Relaxed crystal structures

MnCo4Pb6 (Cm), relaxed in r2SCAN:
{"group": "Cm", "cell": {"a": 9.787, "b": 9.594, "c": 6.955, "beta": 134.05}, "sites": [["Mn", "2a", 0, 0, 0], ["Co", "2a", 0.1503, 0, 0.8165], ["Co", "2a", 0.4352, 0, 0.7802], ["Co", "4b", -0.043, 0.3432, 0.0746], ["Pb", "2a", 0.4358, 0, 0.39], ["Pb", "2a", 0.7833, 0, 0.4079], ["Pb", "4b", 0.148, 0.2666, 0.9438], ["Pb", "4b", 0.1437, 0.1757, 0.4855]]}

MnCo4Ge6 (I-42m), relaxed in r2SCAN:
{"group": "I-42m", "cell": {"a": 6.078, "c": 8.581}, "sites": [["Mn", "2a", 0, 0, 0], ["Co", "8i", 0.183, 0.183, 0.4227], ["Ge", "4c", 0, 0.5, 0], ["Ge", "8i", 0.1627, 0.1627, 0.7083]]}

MnFe4Ge6 (C2), relaxed in r2SCAN:
{"group": "C2", "cell": {"a": 10.773, "b": 6.1, "c": 6.041, "beta": 123.9}, "sites": [["Mn", "2a", 0, 0, 0], ["Fe", "4c", 0.0796, 0.6992, 0.4081], ["Fe", "4c", 0.081, 0.3584, 0.7452], ["Ge", "2a", 0, 0.5294, 0], ["Ge", "2b", 0, 0.0254, 0.5], ["Ge", "4c", 0.2085, 0.705, 0.8835], ["Ge", "4c", 0.2198, 0.3699, 0.5439]]}
